Relaxed crystal structures

KSrP (P4/nmm), relaxed in r2SCAN+rVV10:
{"group": "P4/nmm", "origin": 2, "cell": {"a": 5.302, "c": 7.529}, "sites": [["Sr", "2a", 0.75, 0.25, 0], ["K", "2c", 0.25, 0.25, 0.6121], ["P", "2c", 0.25, 0.25, 0.1935]]}

NaCaP (P-62m), relaxed in r2SCAN+rVV10:
{"group": "P-62m", "cell": {"a": 7.364, "c": 4.292}, "sites": [["Na", "3f", 0.2438, 0, 0], ["Ca", "3g", 0.5859, 0, 0.5], ["P", "1b", 0, 0, 0.5], ["P", "2c", "1/3", "2/3", 0]]}

NaCaP (Pnma), relaxed in r2SCAN+rVV10:
{"group": "Pnma", "cell": {"a": 7.286, "b": 4.288, "c": 8.663}, "sites": [["Ca", "4c", 0.5405, 0.25, 0.6753], ["Na", "4c", 0.6347, 0.25, 0.0591], ["P", "4c", 0.238, 0.25, 0.1256]]}

NaCaP (P-62m), relaxed in r2SCAN+rVV10:
{"group": "P-62m", "cell": {"a": 7.527, "c": 4.444}, "sites": [["Ca", "3f", 0.2713, 0, 0], ["Na", "3g", 0.5891, 0, 0.5], ["P", "1b", 0, 0, 0.5], ["P", "2c", "1/3", "2/3", 0]]}

NaCaP (Pnma), relaxed in r2SCAN+rVV10:
{"group": "Pnma", "cell": {"a": 7.329, "b": 4.695, "c": 8.488}, "sites": [["Na", "4c", 0.5115, 0.25, 0.6708], ["Ca", "4c", 0.6602, 0.25, 0.0851], ["P", "4c", 0.2672, 0.25, 0.0946]]}

KBaP (P63/mmc), relaxed in r2SCAN+rVV10:
{"group": "P6_3/mmc", "cell": {"a": 5.547, "c": 6.945}, "sites": [["K", "2a", 0, 0, 0], ["Ba", "2c", "1/3", "2/3", 0.25], ["P", "2d", "1/3", "2/3", 0.75]]}

KSrP (P63/mmc), relaxed in r2SCAN+rVV10:
{"group": "P6_3/mmc", "cell": {"a": 5.363, "c": 6.653}, "sites": [["K", "2a", 0, 0, 0], ["Sr", "2c", "1/3", "2/3", 0.25], ["P", "2d", "1/3", "2/3", 0.75]]}

LiRaP (P63/mmc), relaxed in r2SCAN:
{"group": "P6_3/mmc", "cell": {"a": 4.588, "c": 9.096}, "sites": [["Ra", "2a", 0, 0, 0], ["P", "2c", "1/3", "2/3", 0.25], ["Li", "2d", "1/3", "2/3", 0.75]]}
